Relaxed point defects in Y2Ru2O7 (Fd-3m)

Each is one defect in a periodic cell, named by the atoms that it adds and removes. Nearby atoms may have rearranged, and its site needn't be the most stable one. Unless it was free, the lattice is the bulk crystal's, which may come from another functional.

One interstitial Mg atom (MgO56Ru16Y16), relaxed in r2SCAN with the lattice free:
89
Lattice="-10.1894 -0.0028 0.0008 5.0954 5.097 10.1796 0.0042 20.3837 20.3593" pbc="T T T"
O -5.981 1.268 1.27
Ru -5.073 2.526 2.557
Y -0.012 2.518 2.557
O -8.48 3.771 3.834
O -4.196 3.809 3.818
Ru -5.074 5.071 5.095
Y -0.006 5.106 5.1
O -6.346 3.789 5.969
O 1.287 3.43 6.345
O -3.805 4.207 6.373
O -5.998 6.342 6.353
O -8.918 6.365 6.367
O -1.248 3.845 6.749
Y -7.623 5.09 7.622
Ru -2.534 5.109 7.608
O -3.823 6.368 8.487
O -1.271 6.009 8.902
O -6.376 6.722 8.9
O -8.546 8.906 8.9
O -4.265 8.877 8.883
O 1.272 6.367 9.285
Ru -5.206 10.078 10.082
Y -5.106 5.117 10.166
Ru 0.023 5.11 10.16
Y -2.54 7.613 10.165
Ru 2.52 7.624 10.16
O -6.408 8.886 11.01
O -3.824 6.367 11.449
O 3.428 6.37 11.449
O 1.271 8.503 11.448
O -3.831 9.311 11.447
O -5.977 11.455 11.447
Mg -3.822 11.466 11.454
O -1.241 8.885 11.885
Y 2.528 10.193 12.739
Y 0.017 12.735 12.739
Ru -2.442 10.079 12.821
O -3.824 11.458 13.599
O 3.834 8.933 13.984
O -1.239 11.044 14.019
O -6.41 11.881 14.018
O -1.29 13.993 13.983
O 1.271 11.462 14.398
Y -2.547 12.724 15.278
Ru 2.524 12.757 15.272
Ru -5.109 15.299 15.287
Y -0.017 15.281 15.275
O -6.392 14.035 16.146
O 3.449 11.486 16.535
O -3.838 14.4 16.527
O 1.254 13.624 16.553
O -1.645 16.535 16.552
O -1.305 13.982 16.928
Ru -0.016 12.721 17.788
Y 5.071 12.737 17.802
Y -7.639 15.287 17.791
Ru -2.575 15.259 17.798
O -3.821 16.557 18.676
O 3.803 14.028 19.094
O -1.307 16.139 19.059
O -6.335 16.975 19.059
O -1.257 19.09 19.095
O 1.273 16.559 19.494
Y -5.084 15.286 20.344
Y -2.558 17.831 20.346
Ru -7.533 17.942 20.26
O -6.329 19.132 21.189
O -3.822 16.558 21.627
O 3.427 16.565 21.628
O 1.282 18.713 21.624
O -3.821 19.516 21.628
O -1.307 19.139 22.065
Y -7.635 20.404 22.917
Ru -2.572 20.396 22.916
Ru -0.107 17.943 23.002
O -3.821 21.654 23.797
O -3.45 19.116 24.179
O 0.839 19.155 24.192
O -1.278 21.296 24.178
O -6.363 22.011 24.18
O 1.274 21.656 24.588
Y -2.529 22.93 25.455
Ru 2.562 22.913 25.466
O -3.821 21.654 26.713
O -0.903 21.677 26.73
Y -5.096 22.922 27.973
Ru 0.027 22.952 27.978
O -3.38 24.242 29.242
O 0.904 24.211 29.258
